Relaxed crystal structures

NaAlSiO4 (I-4), relaxed in r2SCAN:
{"group": "I-4", "cell": {"a": 4.933, "c": 7.567}, "sites": [["Al", "2a", 0, 0, 0], ["Si", "2c", 0, 0.5, 0.25], ["Na", "2d", 0, 0.5, 0.75], ["O", "8g", 0.1316, 0.2599, 0.1299]]}

Na2AlWO5F (Imma), relaxed in r2SCAN:
{"group": "Imma", "cell": {"a": 6.933, "b": 7.209, "c": 9.876}, "sites": [["W", "4a", 0, 0, 0], ["Al", "4c", 0.25, 0.25, 0.25], ["Na", "4b", 0, 0, 0.5], ["Na", "4d", 0.25, 0.25, 0.75], ["O", "4e", 0, 0.25, 0.9214], ["F", "4e", 0, 0.25, 0.3208], ["O", "16j", 0.196, 0.0656, 0.1241]]}

KAlTaO3F3 (Ima2), relaxed in r2SCAN:
{"group": "Ima2", "cell": {"a": 7.142, "b": 10.242, "c": 7.033}, "sites": [["Ta", "4a", 0, 0, 0.02], ["Al", "4b", 0.25, 0.2455, 0.2348], ["K", "4b", 0.25, 0.6562, 1.0626], ["O", "4b", 0.25, 0.9343, -0.0411], ["F", "4b", 0.25, 0.3009, -0.0144], ["O", "8c", 0.0602, 0.1317, 0.1859], ["F", "8c", 0.0721, 0.1264, 0.7799]]}

RbAlTaO3F3 (Ima2), relaxed in r2SCAN:
{"group": "Ima2", "cell": {"a": 7.168, "b": 10.241, "c": 7.042}, "sites": [["Ta", "4a", 0, 0, 0.02], ["Al", "4b", 0.25, 0.245, 0.2363], ["Rb", "4b", 0.25, 0.6339, 0.0173], ["O", "4b", 0.25, 0.9353, 0.9618], ["F", "4b", 0.25, 0.3019, 0.9877], ["O", "8c", 0.0621, 0.1302, 0.1881], ["F", "8c", 0.0728, 0.1273, 0.7821]]}

RbAlTaO3F3 (I212121), relaxed in r2SCAN:
{"group": "I2_12_12_1", "cell": {"a": 7.052, "b": 7.209, "c": 10.259}, "sites": [["Ta", "4a", 0.0396, 0, 0.25], ["Al", "4b", 0.25, 0.7554, 0], ["Rb", "4c", 0, 0.25, 0.882], ["O", "4c", 0, 0.25, 0.1807], ["F", "4c", 0, 0.25, 0.55], ["O", "8d", 0.2077, 0.072, 0.3757], ["F", "8d", 0.7994, 0.0657, 0.3807]]}

KAlTaO3F3 (I212121), relaxed in r2SCAN:
{"group": "I2_12_12_1", "cell": {"a": 7.02, "b": 7.179, "c": 10.264}, "sites": [["Ta", "4a", 0.0409, 0, 0.25], ["Al", "4b", 0.25, 0.7549, 0], ["K", "4c", 0, 0.25, 0.8945], ["O", "4c", 0, 0.25, 0.1796], ["F", "4c", 0, 0.25, 0.5489], ["O", "8d", 0.2096, 0.071, 0.3759], ["F", "8d", 0.7988, 0.0642, 0.3809]]}

RbKAl2Ta2O6F6 (Imm2), relaxed in r2SCAN:
{"group": "Imm2", "cell": {"a": 6.965, "b": 7.245, "c": 10.314}, "sites": [["Ta", "4d", 0, 0.2386, 0.025], ["Al", "4c", 0.2467, 0, 0.2528], ["Rb", "2a", 0, 0, 0.6524], ["K", "2b", 0, 0.5, 0.4431], ["O", "2a", 0, 0, 0.9316], ["O", "2b", 0, 0.5, 0.056], ["F", "2a", 0, 0, 0.315], ["F", "2b", 0, 0.5, 0.7118], ["O", "8e", 0.2033, 0.1818, 0.1324], ["F", "8e", 0.203, 0.3195, 0.8747]]}

RbKAl2Ta2O6F6 (Cm), relaxed in r2SCAN:
{"group": "Im", "cell": {"a": 7.032, "b": 7.153, "c": 10.251, "beta": 89.85}, "sites": [["Ta", "4b", 0.02, 0.2509, 0], ["Al", "2a", 0.236, 0, 0.2442], ["Al", "2a", 0.7354, 0, 0.2541], ["K", "2a", 0.0487, 0, 0.6631], ["Rb", "2a", 0.5234, 0, 0.8807], ["O", "2a", 0.9612, 0, 0.9354], ["O", "2a", 0.4586, 0, 0.565], ["F", "2a", 0.9864, 0, 0.2992], ["F", "2a", 0.4875, 0, 0.1966], ["O", "4b", 0.189, 0.188, 0.1287], ["O", "4b", 0.1858, 0.3104, 0.8674], ["F", "4b", 0.7795, 0.178, 0.1255], ["F", "4b", 0.7823, 0.3226, 0.8714]]}
